Relaxed structures from a DFT study of one NO molecule in hydrogenated amorphous silicon carbide (SiC:H) with 42% H (modelled as Si40C44H60)

They can include metastable forms, forms that only their symmetry keeps from distorting, and reference structures, such as a clean host or a free molecule. Many lattices were held, and may come from another functional. Learned potentials proposed many of the starting structures, and made any amorphous part.

A cell of the film with one added NO (44 C, 60 H, 1 N, 1 O and 40 Si atoms, net moment 1 μB), relaxed in r2SCAN+rVV10:
146
Lattice="11.4474 0.0899 0.2457 0.0923 10.924 -0.1013 0.2457 -0.1011 11.2469" pbc="T T T"
Si 3.041 0.963 0.241
C 1.908 2.484 0.184
Si 9.519 3.374 0.211
C 3.384 5.408 0.443
H 6.247 9.379 0.382
H 2.804 9.47 0.351
C 2.149 10.352 0.41
H 5.354 0.488 0.938
Si 5.154 5.902 0.906
C 9.436 5.046 1.037
C 8.596 8.077 0.978
Si 10.452 8.661 0.993
C 10.562 2.052 1.092
H 7.283 2.722 1.054
H 10.443 5.436 1.245
H 4.878 7.325 1.173
C 4.49 0.942 1.44
H 2.903 5.392 1.435
H 11.268 7.48 1.391
Si 9.522 0.537 1.556
Si 0.739 2.484 1.713
H 5.42 3.71 1.735
H 4.795 1.92 1.818
H 8.968 4.871 2.019
Si 1.213 10.338 2.017
C 5.656 4.661 2.241
H 7.088 9.989 2.159
C 10.789 10.097 2.167
H 4.265 0.307 2.305
H 2.076 8.053 2.316
H 7.215 1.035 2.375
H 0.696 3.814 2.38
H 6.748 4.656 2.353
H 5.431 8.143 2.615
Si 7.707 8.746 2.652
C 8.208 1.116 2.826
H 6.424 6.72 2.78
C 1.302 1.121 2.864
H 8.421 2.186 2.937
C 2.164 8.976 2.906
H 3.222 9.271 2.867
H 2.35 1.313 3.127
C 6.251 7.713 3.194
H 10.734 7.872 3.517
H 3.443 5.063 3.656
H 8.673 6.18 3.651
H 0.739 1.175 3.796
H 4.659 2.032 3.851
Si 4.827 4.551 3.903
H 1.938 8.735 3.941
Si 10.453 9.286 3.851
H 7.98 3.557 4.066
H 0.805 6.859 4.112
H 10.619 4.348 4.199
C 8.65 9.37 4.192
Si 8.241 0.397 4.575
H 10.478 1.453 4.564
C 4.795 2.818 4.596
H 5.042 9.905 4.633
C 8.78 6.274 4.741
Si 5.566 7.379 4.906
H 2.458 2.04 4.994
H 4.144 7.829 5
C 7.796 3.534 5.146
C 0.437 6.514 5.078
H 0.913 9.856 5.132
Si 10.47 5.43 5.228
C 5.631 5.573 5.238
C 9.754 1.314 5.374
Si 8.426 7.967 5.483
C 11.325 9.617 5.522
Si 6.27 2.534 5.639
H 2.743 5.113 5.594
Si 7.442 5.284 5.596
H 1.234 5.964 5.579
C 6.735 0.716 5.786
Si 3.405 2.701 5.875
Si 5.832 10.006 5.899
O 0.649 2.118 6.044
C 6.659 8.231 6.149
N 0.83 0.973 6.232
Si 9.257 2.995 6.156
H 8.211 9.955 6.275
C 3.101 4.468 6.397
Si 11.339 7.995 6.474
Si 10.425 10.938 6.528
C 10.305 4.551 6.896
Si 4.83 4.981 6.854
C 9.567 7.731 7.005
C 8.748 10.384 7.108
C 5.785 3.383 7.304
H 2.43 4.546 7.253
H 4.316 8.856 7.351
C 4.804 9.832 7.434
Si 7.553 0.894 7.482
C 7.624 5.673 7.478
C 3.494 1.861 7.617
H 1.689 6.943 7.554
H 4.017 10.56 7.585
H 2.949 0.92 7.681
C 8.475 2.515 7.703
H 1.132 3.062 7.74
Si 9.369 6.046 7.827
Si 6.567 7.257 7.842
C 0.944 7.72 7.766
H 4.001 7.02 7.986
H 1.513 8.64 7.956
C 4.897 6.4 8.11
H 2.834 2.565 8.157
Si 7.316 3.946 8.152
Si 8.862 8.97 8.221
Si 11.472 4.053 8.311
C 10.77 0.405 8.435
H 0.361 0.613 8.355
H 0.746 5.177 8.496
Si 5.112 2.181 8.586
Si 9.682 1.864 8.927
C 6.461 0.791 9.011
Si 5.882 9.947 8.966
H 2.027 10.159 8.959
H 4.835 5.987 9.127
C 7.252 8.591 9.129
H 2.666 4.215 9.439
C 9.9 6.346 9.679
Si 11.562 7.417 9.666
Si 10.147 10.085 9.684
C 10.803 3.068 9.824
H 10.388 5.396 9.95
H 3.808 0.728 10.105
H 6.633 6.359 10.14
H 4.99 9.691 10.125
H 1.078 6.51 10.215
Si 1.259 10.282 10.229
Si 7.937 1.161 10.277
C 5.018 3.086 10.254
Si 6.77 3.94 10.367
Si 0.527 1.748 10.558
C 11.385 9.05 10.564
Si 3.3 3.759 10.706
H 5.212 2.274 10.965
C 6.902 5.719 10.991
Si 7.828 9.069 11.021
C 8.902 10.669 11.053
H 3.161 6.149 11.164
C 7.918 2.754 11.282
Si 8.744 6.281 11.333

A cell of the film with one added NO (44 C, 60 H, 1 N, 1 O and 40 Si atoms, net moment 1 μB), relaxed in r2SCAN+rVV10:
146
Lattice="11.4474 0.0899 0.2457 0.0923 10.924 -0.1013 0.2457 -0.1011 11.2469" pbc="T T T"
C 1.913 2.491 0.193
Si 3.049 0.974 0.271
H 6.269 9.422 0.369
H 2.802 9.486 0.38
C 2.145 10.368 0.422
C 3.364 5.428 0.485
H 5.361 0.524 0.992
C 9.469 5.062 1.009
Si 5.135 5.899 0.964
C 8.6 8.096 0.973
Si 10.456 8.68 0.983
C 10.574 2.068 1.06
H 7.333 2.758 1.052
H 10.474 5.458 1.21
H 4.864 7.326 1.215
H 11.27 7.504 1.397
Si 9.528 0.564 1.533
C 4.48 0.945 1.494
H 2.875 5.423 1.472
Si 0.733 2.495 1.709
H 5.335 3.703 1.801
H 4.761 1.914 1.91
H 9.013 4.868 1.993
Si 1.202 10.359 2.026
H 7.072 10.017 2.146
C 10.779 10.125 2.155
H 4.251 0.279 2.335
C 5.563 4.648 2.322
H 1.938 8.039 2.264
H 7.229 1.09 2.38
H 0.686 3.827 2.372
H 6.651 4.626 2.478
H 5.416 8.16 2.627
Si 7.69 8.777 2.649
C 8.23 1.161 2.819
H 6.412 6.742 2.802
H 3.167 9.165 2.838
C 1.303 1.145 2.883
H 8.456 2.229 2.922
C 2.094 8.935 2.879
H 2.36 1.347 3.104
C 6.238 7.739 3.209
H 10.689 7.914 3.523
H 8.583 6.21 3.626
H 3.326 5.155 3.731
H 0.786 1.217 3.844
Si 10.421 9.334 3.841
H 1.859 8.684 3.91
H 4.4 2.071 3.956
Si 4.686 4.581 3.976
H 7.85 3.569 4.053
H 10.557 4.403 4.122
H 0.757 6.881 4.065
C 8.621 9.416 4.189
Si 8.246 0.45 4.572
H 10.527 1.525 4.582
C 4.55 2.844 4.715
C 8.707 6.296 4.715
H 5.079 9.903 4.659
Si 5.535 7.417 4.923
N 3.277 -0.009 5.025
C 0.378 6.549 5.03
H 4.127 7.912 5.008
C 7.675 3.545 5.134
H 0.85 9.953 5.108
Si 10.405 5.466 5.168
C 5.552 5.609 5.276
C 9.8 1.393 5.389
H 1.944 2.262 5.411
H 1.166 5.978 5.526
Si 8.4 7.992 5.47
C 11.281 9.685 5.513
Si 7.373 5.309 5.594
Si 6.132 2.555 5.661
O 2.683 10.338 5.684
C 6.717 0.76 5.778
H 2.663 5.212 5.769
Si 5.876 10.02 5.937
Si 3.178 2.783 6.056
Si 9.182 3.04 6.126
C 6.652 8.248 6.164
H 8.182 9.991 6.274
Si 11.316 8.037 6.442
Si 10.277 0.049 6.629
C 3.042 4.566 6.562
C 10.232 4.581 6.823
Si 4.797 5.028 6.921
C 9.546 7.761 6.979
C 8.71 10.426 7.108
H 0.828 2.783 7.311
C 5.733 3.406 7.345
H 4.285 8.941 7.372
Si 7.52 0.943 7.49
H 2.432 4.7 7.455
C 7.593 5.695 7.475
H 1.647 6.925 7.5
C 4.836 9.882 7.458
H 4.104 10.665 7.61
C 8.457 2.549 7.696
C 0.927 7.721 7.727
H 2.888 0.938 7.81
C 3.39 1.905 7.76
Si 9.347 6.067 7.794
Si 6.566 7.286 7.865
H 1.529 8.619 7.924
H 4.001 7.08 8.036
Si 11.433 3.94 8.142
H 0.387 0.657 8.247
Si 7.287 3.969 8.161
C 4.895 6.457 8.163
Si 8.864 8.999 8.211
H 0.82 4.988 8.329
C 10.798 0.424 8.386
H 2.73 2.557 8.359
Si 5.069 2.213 8.641
Si 9.673 1.861 8.903
C 6.442 0.824 9.028
Si 5.896 9.969 8.993
H 2.061 10.139 8.962
C 7.268 8.616 9.138
H 4.837 6.058 9.185
H 2.668 4.248 9.483
C 9.899 6.345 9.643
Si 11.557 7.418 9.635
Si 10.181 10.107 9.652
C 10.827 3.058 9.767
H 10.393 5.388 9.887
H 3.846 0.735 10.148
H 4.995 9.695 10.139
H 6.599 6.387 10.215
H 1.076 6.481 10.151
Si 1.278 10.283 10.22
Si 7.947 1.185 10.266
C 5.018 3.116 10.306
Si 6.768 3.965 10.385
Si 0.544 1.75 10.533
C 11.398 9.049 10.547
Si 3.296 3.781 10.747
H 5.215 2.307 11.021
C 6.894 5.729 11.045
Si 7.849 9.094 11.011
C 8.926 10.691 11.032
H 3.153 6.169 11.194
C 7.942 2.781 11.268
Si 8.751 6.292 11.33
Si 9.796 3.295 11.411

A cell of the film with one added NO (44 C, 60 H, 1 N, 1 O and 40 Si atoms, net moment 1 μB), relaxed in r2SCAN+rVV10:
146
Lattice="11.5108 0.0147 0.3365 0.017 11.3964 0.351 0.337 0.3487 11.2962" pbc="T T T"
C 2.866 0.78 0.287
H 0.671 6.465 0.274
H 7.406 1.223 0.367
Si 1.098 1.454 0.443
H 10.194 3.805 0.446
H 6.623 8.039 0.53
C 4.202 3.709 0.617
H 8.928 6.177 0.609
H 3.277 4.274 0.775
C 8.014 0.477 0.927
C 11.134 0.315 1.01
Si 10.342 8.064 0.968
H 5.347 10.146 1.104
Si 9.589 1.467 1.238
H 6.938 5.331 1.417
C 9.433 6.554 1.508
H 4.656 3.499 1.59
Si 1.678 8.915 1.702
H 10.185 5.794 1.769
C 1.035 2.516 1.997
H 1.77 3.333 2.029
C 5.248 10.504 2.136
H 1.907 5.705 2.203
Si 6.725 0.146 2.297
H 4.703 6.684 2.267
Si 3.57 11.427 2.257
H 6.691 8.435 2.38
C 11.228 8.898 2.439
H 6.211 1.539 2.514
H 11.56 2.993 2.466
H 7.758 4.245 2.522
C 7.168 5.171 2.479
H 9.625 1.977 2.641
Si 2.312 7.047 2.704
H 8.276 8.978 2.779
Si 8.287 6.627 2.94
C 2.759 9.865 2.926
Si 11.019 10.677 2.873
H 6.224 4.992 2.986
H 3.764 2.26 3.094
C 4.181 7.195 3.092
C 7.471 8.304 3.136
Si 4.426 9.109 3.206
C 3.345 1.264 3.281
H 9.639 10.852 3.374
Si 1.495 1.466 3.546
H 11.396 4.952 3.815
C 0.64 11.165 4.022
H 3.833 0.87 4.181
C 1.234 7.721 4.187
Si 10.876 8.085 4.21
H 4.116 4.803 4.274
H 1.885 5.066 4.295
C 7.297 10.997 4.367
C 9.382 6.638 4.461
Si 1.806 9.687 4.495
H 8.333 11.305 4.51
H 0.611 3.412 4.638
H 6.675 0.219 4.697
Si 4.515 6.19 4.681
Si 6.925 9.192 4.728
H 8.542 3.701 4.766
H 6.483 4.81 4.895
Si 10.456 5.234 4.941
C 5.077 9.241 4.946
H 10.007 2.752 5.021
H 9.789 0.424 5.085
C 1.226 2.609 5.056
H 2.214 3.075 5.192
Si 1.598 6.201 5.198
C 9.488 3.667 5.323
C 6.277 5.78 5.362
H 4.812 8.272 5.4
N 5.938 2.499 5.685
H 4.513 0.314 5.801
Si 7.982 6.576 5.813
C 10.596 9.156 5.778
Si 11.013 11.034 5.767
O 4.884 2.887 6.003
C 3.2 6.596 6.065
C 7.573 8.314 6.284
H 5.97 5.491 6.381
C 11.488 5.918 6.405
C 2.522 9.802 6.396
Si 4.403 10.248 6.357
H 8.268 11.475 6.532
Si 0.6 2.13 6.776
H 3.433 5.855 6.847
Si 9.08 9.146 6.905
Si 11.401 7.779 6.994
Si 2.33 8.03 7.012
C 11.555 0.342 7.065
Si 9.178 3.77 7.154
C 8.434 5.523 7.388
C 8.484 10.896 7.434
H 5.4 7.134 7.525
H 8.142 2.81 7.638
Si 0.273 4.911 7.614
H 1.728 4.602 7.721
H 7.424 5.231 7.735
Si 6.391 8.215 7.74
H 3.807 0.417 7.916
C 5.503 9.849 7.871
Si 1.545 10.779 7.856
H 6.395 1.039 7.958
C 10.814 3.337 8.012
C 10.014 8.07 8.235
Si 6.895 11.028 8.432
Si 9.99 11.392 8.421
C 2.863 0.32 8.471
H 4.449 3.185 8.469
Si 2.189 2.074 8.578
Si 8.883 6.709 8.778
C 2.735 7.781 8.821
H 4.867 9.821 8.767
H 2.577 6.709 9.011
H 3.802 7.963 8.994
H 11.514 5.771 9.138
C 3.614 3.145 9.18
H 3.267 4.177 9.329
C 7.334 7.64 9.292
Si 10.429 9.424 9.445
C 0.664 10.051 9.409
C 9.944 0.876 9.679
Si 10.693 2.601 9.771
H 6.647 6.92 9.769
C 0.927 2.025 9.924
H 9.363 5.938 9.959
Si 1.709 8.693 10.097
C 7.256 10.645 10.208
H 4.813 10.989 10.45
H 11.505 6.983 10.49
H 5.63 1.928 10.637
Si 7.72 8.886 10.647
Si 3.369 11.191 10.599
H 6.401 11.017 10.773
Si 11.61 11.696 10.774
Si 4.278 2.53 10.859
C 0.523 7.553 10.919
C 9.515 9.392 11.109
Si 8.807 11.216 11.056
H 8.911 3.659 11.221
C 9.949 3.317 11.335
C 2.784 9.556 11.309
H 5.229 4.713 11.363
H 3.716 8.984 11.479

A cell of the film with one added NO (44 C, 60 H, 1 N, 1 O and 40 Si atoms, net moment 1 μB), relaxed in r2SCAN+rVV10:
146
Lattice="11.5108 0.0147 0.3365 0.017 11.3964 0.351 0.337 0.3487 11.2962" pbc="T T T"
C 2.868 0.778 0.288
H 0.673 6.463 0.276
H 7.409 1.222 0.367
Si 1.101 1.454 0.443
H 10.196 3.804 0.447
H 6.626 8.036 0.534
C 4.196 3.712 0.611
H 8.933 6.174 0.612
H 3.268 4.275 0.762
C 8.016 0.476 0.928
C 11.137 0.314 1.011
Si 10.346 8.062 0.97
H 5.347 10.142 1.106
Si 9.591 1.466 1.239
H 6.943 5.339 1.412
C 9.436 6.554 1.511
H 4.644 3.507 1.588
Si 1.68 8.912 1.704
H 10.188 5.794 1.775
C 1.037 2.515 1.997
H 1.773 3.331 2.03
C 5.249 10.501 2.138
H 1.907 5.702 2.206
Si 6.725 0.147 2.296
H 4.705 6.681 2.273
Si 3.571 11.424 2.258
H 6.697 8.443 2.381
C 11.231 8.897 2.442
H 6.208 1.54 2.507
H 11.562 2.992 2.465
H 7.753 4.25 2.522
C 7.167 5.179 2.476
H 9.627 1.976 2.642
Si 2.313 7.043 2.706
H 8.283 8.983 2.784
Si 8.289 6.631 2.942
C 2.761 9.862 2.928
Si 11.021 10.676 2.874
H 6.219 5.002 2.978
H 3.766 2.256 3.093
C 4.181 7.19 3.098
C 7.477 8.31 3.138
Si 4.428 9.107 3.21
C 3.345 1.261 3.282
H 9.641 10.85 3.375
Si 1.495 1.464 3.547
H 11.397 4.951 3.817
C 0.642 11.163 4.023
H 3.833 0.867 4.182
C 1.235 7.718 4.189
Si 10.878 8.084 4.213
H 4.122 4.797 4.291
H 1.888 5.064 4.298
C 7.295 11.005 4.371
C 9.385 6.639 4.463
Si 1.808 9.685 4.498
H 8.331 11.315 4.513
H 0.595 3.404 4.635
H 6.67 0.225 4.699
Si 4.519 6.192 4.69
Si 6.929 9.197 4.731
H 8.538 3.707 4.767
H 6.493 4.822 4.878
Si 10.457 5.233 4.942
C 5.08 9.241 4.948
H 9.999 2.752 5.02
H 9.791 0.423 5.087
C 1.218 2.608 5.054
H 2.202 3.08 5.188
Si 1.6 6.199 5.2
C 9.484 3.668 5.324
C 6.284 5.782 5.36
H 4.818 8.273 5.405
O 5.811 2.565 5.566
H 4.515 0.315 5.805
Si 7.986 6.579 5.815
C 10.599 9.155 5.781
Si 11.015 11.032 5.769
N 4.773 2.951 5.935
C 3.202 6.594 6.069
C 7.576 8.317 6.286
H 5.979 5.475 6.375
C 11.489 5.915 6.407
C 2.524 9.8 6.398
Si 4.405 10.248 6.36
H 8.27 11.474 6.535
Si 0.6 2.128 6.776
H 3.434 5.851 6.851
Si 9.083 9.146 6.909
Si 11.403 7.777 6.996
Si 2.332 8.028 7.015
C 11.557 0.34 7.067
Si 9.178 3.77 7.156
C 8.436 5.525 7.391
C 8.485 10.896 7.438
H 5.406 7.131 7.524
H 8.138 2.813 7.637
Si 0.273 4.908 7.617
H 1.728 4.6 7.726
H 7.426 5.234 7.737
Si 6.393 8.214 7.742
H 3.808 0.414 7.918
C 5.505 9.847 7.874
Si 1.546 10.777 7.858
H 6.393 1.038 7.965
C 10.813 3.335 8.012
C 10.016 8.069 8.238
Si 6.896 11.029 8.436
Si 9.992 11.391 8.423
C 2.864 0.316 8.472
H 4.465 3.148 8.462
Si 2.191 2.071 8.576
Si 8.885 6.709 8.781
C 2.737 7.78 8.823
H 4.869 9.818 8.77
H 2.579 6.707 9.013
H 3.805 7.962 8.996
H 11.511 5.769 9.14
C 3.627 3.133 9.172
H 3.299 4.173 9.306
C 7.336 7.639 9.294
Si 10.432 9.423 9.448
C 0.667 10.05 9.412
C 9.947 0.875 9.681
Si 10.695 2.6 9.773
H 6.65 6.918 9.771
C 0.93 2.025 9.924
H 9.364 5.937 9.962
Si 1.711 8.691 10.099
C 7.259 10.642 10.212
H 11.507 6.982 10.491
H 4.816 10.988 10.45
H 5.637 1.927 10.65
Si 3.371 11.189 10.6
Si 7.722 8.884 10.651
H 6.404 11.016 10.777
Si 11.613 11.695 10.776
Si 4.282 2.527 10.86
C 0.525 7.551 10.921
C 9.518 9.391 11.112
Si 8.81 11.214 11.059
H 8.913 3.658 11.222
C 9.951 3.316 11.336
C 2.786 9.554 11.312
H 5.225 4.714 11.359
H 3.719 8.982 11.481

A cell of the film with one added NO (44 C, 60 H, 1 N, 1 O and 40 Si atoms, net moment 1 μB), relaxed in r2SCAN+rVV10:
146
Lattice="11.5108 0.0147 0.3365 0.017 11.3964 0.351 0.337 0.3487 11.2962" pbc="T T T"
C 2.839 0.768 0.297
H 0.665 6.463 0.28
H 7.411 1.244 0.363
Si 1.083 1.445 0.456
H 10.291 3.773 0.471
H 6.617 8.044 0.522
C 3.905 3.788 0.579
H 2.918 4.264 0.557
H 8.892 6.191 0.604
C 8.011 0.49 0.923
C 11.126 0.302 1.014
Si 10.338 8.061 0.969
H 5.344 10.14 1.103
Si 9.594 1.46 1.248
H 6.85 5.401 1.46
C 9.415 6.556 1.499
H 4.213 3.68 1.623
H 10.158 5.783 1.747
Si 1.682 8.905 1.707
C 1.012 2.504 2.013
H 1.731 3.333 2.049
C 5.245 10.502 2.133
H 1.912 5.698 2.222
Si 6.717 0.157 2.288
H 4.713 6.681 2.282
Si 3.565 11.419 2.259
H 7.767 4.275 2.438
H 6.704 8.451 2.375
C 11.232 8.888 2.441
H 6.195 1.547 2.496
H 11.53 2.961 2.491
C 7.156 5.187 2.492
H 9.623 1.957 2.655
Si 2.32 7.04 2.714
H 8.289 8.986 2.788
Si 8.285 6.634 2.943
C 2.76 9.858 2.929
Si 11.019 10.666 2.877
H 3.767 2.251 3.096
H 6.256 4.953 3.054
C 4.189 7.19 3.107
C 7.478 8.317 3.138
Si 4.429 9.108 3.211
C 3.343 1.257 3.281
H 9.639 10.835 3.381
Si 1.494 1.458 3.552
H 11.423 4.978 3.811
C 0.641 11.157 4.025
H 3.832 0.865 4.181
C 1.239 7.72 4.194
Si 10.88 8.082 4.213
H 4.122 4.789 4.303
H 1.899 5.066 4.31
C 7.293 11.016 4.364
C 9.392 6.643 4.457
Si 1.809 9.683 4.499
H 8.329 11.329 4.503
H 0.643 3.418 4.65
H 6.67 0.237 4.695
H 8.575 3.706 4.74
Si 4.522 6.18 4.695
Si 6.929 9.206 4.727
Si 10.475 5.245 4.934
C 5.08 9.256 4.949
H 10.039 2.759 5.005
H 6.467 4.77 4.965
H 9.792 0.422 5.086
C 1.24 2.602 5.066
H 2.236 3.049 5.205
Si 1.608 6.204 5.207
C 9.517 3.674 5.303
C 6.281 5.765 5.389
H 4.813 8.29 5.409
H 4.527 0.345 5.816
Si 7.993 6.576 5.808
C 10.599 9.154 5.781
Si 11.015 11.03 5.77
C 3.209 6.601 6.075
C 7.576 8.316 6.278
H 5.973 5.533 6.422
C 11.498 5.92 6.411
C 2.528 9.809 6.398
Si 4.408 10.268 6.36
H 8.275 11.471 6.531
Si 0.604 2.125 6.782
H 3.438 5.864 6.862
Si 9.082 9.146 6.906
Si 11.409 7.783 6.998
Si 2.34 8.037 7.017
C 11.556 0.339 7.068
Si 9.198 3.772 7.133
C 8.456 5.528 7.376
C 8.487 10.895 7.435
H 5.397 7.152 7.529
H 8.162 2.798 7.577
Si 0.277 4.913 7.622
H 1.732 4.607 7.749
H 7.444 5.234 7.703
Si 6.394 8.228 7.736
H 3.801 0.405 7.929
H 6.404 1.054 7.949
C 5.507 9.862 7.87
Si 1.542 10.773 7.86
C 10.821 3.337 8.014
C 10.021 8.074 8.238
H 4.519 2.906 8.425
Si 6.898 11.042 8.432
Si 9.99 11.395 8.423
C 2.857 0.301 8.479
Si 2.191 2.058 8.584
Si 8.884 6.714 8.771
C 2.737 7.783 8.826
H 4.872 9.828 8.767
H 2.578 6.71 9.011
H 3.804 7.965 9.005
C 3.69 3.061 9.128
H 11.502 5.772 9.143
H 3.483 4.139 9.163
C 7.34 7.654 9.282
C 0.661 10.049 9.415
O 6.773 3.85 9.48
Si 10.428 9.426 9.451
C 9.945 0.882 9.679
Si 10.699 2.604 9.778
H 6.653 6.937 9.762
C 0.93 2.025 9.931
H 9.356 5.935 9.954
Si 1.707 8.69 10.102
C 7.256 10.654 10.207
N 7.047 4.483 10.424
H 11.504 6.979 10.492
H 4.812 11.013 10.462
Si 7.719 8.895 10.643
Si 3.362 11.185 10.607
H 6.402 11.027 10.774
Si 11.608 11.693 10.777
H 5.614 1.986 10.851
Si 4.228 2.538 10.89
C 0.519 7.55 10.921
C 9.513 9.399 11.113
Si 8.805 11.224 11.057
H 8.974 3.71 11.3
C 2.787 9.546 11.314
C 9.997 3.319 11.363
H 4.935 4.845 11.402
H 3.719 8.97 11.477

A cell of the film with one added NO (44 C, 60 H, 1 N, 1 O and 40 Si atoms, net moment 1 μB), relaxed in r2SCAN+rVV10:
146
Lattice="11.5108 0.0147 0.3365 0.017 11.3964 0.351 0.337 0.3487 11.2962" pbc="T T T"
C 2.836 0.771 0.303
H 0.668 6.467 0.284
H 7.405 1.243 0.368
Si 1.079 1.449 0.463
H 10.276 3.78 0.477
H 2.91 4.301 0.499
H 6.618 8.046 0.529
C 3.886 3.806 0.571
H 8.908 6.191 0.605
C 8.008 0.491 0.927
C 11.122 0.309 1.019
Si 10.341 8.066 0.973
H 5.344 10.143 1.107
Si 9.588 1.467 1.251
H 6.888 5.371 1.438
C 9.422 6.559 1.503
H 4.141 3.705 1.63
Si 1.684 8.908 1.711
H 10.168 5.79 1.756
C 1.012 2.509 2.019
H 1.731 3.338 2.05
C 5.245 10.505 2.138
H 1.911 5.701 2.226
Si 6.716 0.159 2.294
H 4.714 6.685 2.284
Si 3.564 11.422 2.264
H 6.7 8.449 2.381
C 11.234 8.893 2.445
H 6.196 1.548 2.505
H 11.53 2.966 2.497
H 7.774 4.266 2.468
C 7.164 5.18 2.484
H 9.617 1.963 2.659
Si 2.321 7.043 2.717
H 8.285 8.986 2.789
Si 8.287 6.633 2.943
C 2.761 9.861 2.935
Si 11.019 10.67 2.882
H 6.248 4.961 3.025
H 3.77 2.253 3.102
C 4.19 7.192 3.111
C 7.476 8.315 3.141
Si 4.429 9.11 3.216
C 3.344 1.26 3.287
H 9.639 10.835 3.387
Si 1.495 1.462 3.558
H 11.421 4.97 3.819
C 0.642 11.162 4.03
H 3.832 0.867 4.186
C 1.24 7.722 4.197
Si 10.882 8.085 4.215
H 4.124 4.792 4.308
H 1.9 5.068 4.314
C 7.293 11.015 4.369
C 9.393 6.644 4.458
Si 1.809 9.686 4.504
H 8.329 11.328 4.507
H 6.67 0.236 4.7
H 0.643 3.422 4.657
Si 4.525 6.183 4.699
Si 6.929 9.205 4.732
H 8.569 3.708 4.753
H 6.475 4.778 4.944
Si 10.474 5.245 4.94
H 10.033 2.759 5.015
C 5.081 9.257 4.954
H 9.792 0.426 5.09
C 1.241 2.605 5.072
H 2.237 3.053 5.213
Si 1.61 6.207 5.211
C 9.512 3.673 5.314
C 6.287 5.764 5.385
H 4.813 8.291 5.413
H 4.53 0.345 5.824
Si 7.997 6.58 5.81
C 10.6 9.156 5.783
Si 11.015 11.034 5.774
C 3.211 6.604 6.079
C 7.577 8.318 6.283
H 5.981 5.513 6.415
C 11.499 5.923 6.416
C 2.528 9.812 6.402
Si 4.409 10.268 6.366
H 8.274 11.473 6.535
Si 0.604 2.128 6.788
H 3.44 5.867 6.865
Si 9.084 9.149 6.909
Si 11.41 7.786 7.001
Si 2.341 8.04 7.02
C 11.555 0.343 7.073
Si 9.207 3.787 7.145
C 8.464 5.539 7.379
C 8.487 10.897 7.438
H 5.404 7.144 7.533
H 8.169 2.82 7.619
Si 0.287 4.916 7.626
H 1.741 4.602 7.742
H 7.45 5.247 7.702
Si 6.396 8.223 7.742
H 3.8 0.411 7.934
H 6.399 1.048 7.947
C 5.508 9.856 7.876
Si 1.541 10.776 7.865
C 10.826 3.343 8.022
C 10.022 8.081 8.241
H 4.51 2.863 8.417
Si 6.897 11.039 8.434
Si 9.989 11.398 8.428
C 2.855 0.304 8.485
Si 2.187 2.059 8.593
Si 8.892 6.718 8.779
C 2.738 7.787 8.829
H 4.873 9.825 8.773
H 2.578 6.714 9.016
H 3.805 7.968 9.008
C 3.697 3.053 9.129
H 3.515 4.136 9.142
H 11.525 5.777 9.148
N 6.661 3.683 9.225
C 7.343 7.649 9.291
C 0.661 10.054 9.422
Si 10.428 9.431 9.456
C 9.943 0.888 9.684
Si 10.697 2.61 9.786
H 6.659 6.927 9.768
C 0.928 2.03 9.939
H 9.38 5.947 9.956
O 7.035 4.32 10.134
Si 1.709 8.695 10.106
C 7.256 10.653 10.211
H 11.506 6.984 10.496
H 4.813 11.026 10.466
Si 7.72 8.895 10.649
Si 3.362 11.19 10.612
H 6.401 11.025 10.776
Si 11.606 11.698 10.784
H 5.613 2.001 10.885
Si 4.223 2.545 10.901
C 0.522 7.555 10.925
C 9.513 9.402 11.118
Si 8.804 11.227 11.061
H 8.964 3.714 11.288
C 2.791 9.55 11.319
C 9.986 3.326 11.366
H 4.957 4.831 11.414
H 3.722 8.973 11.481
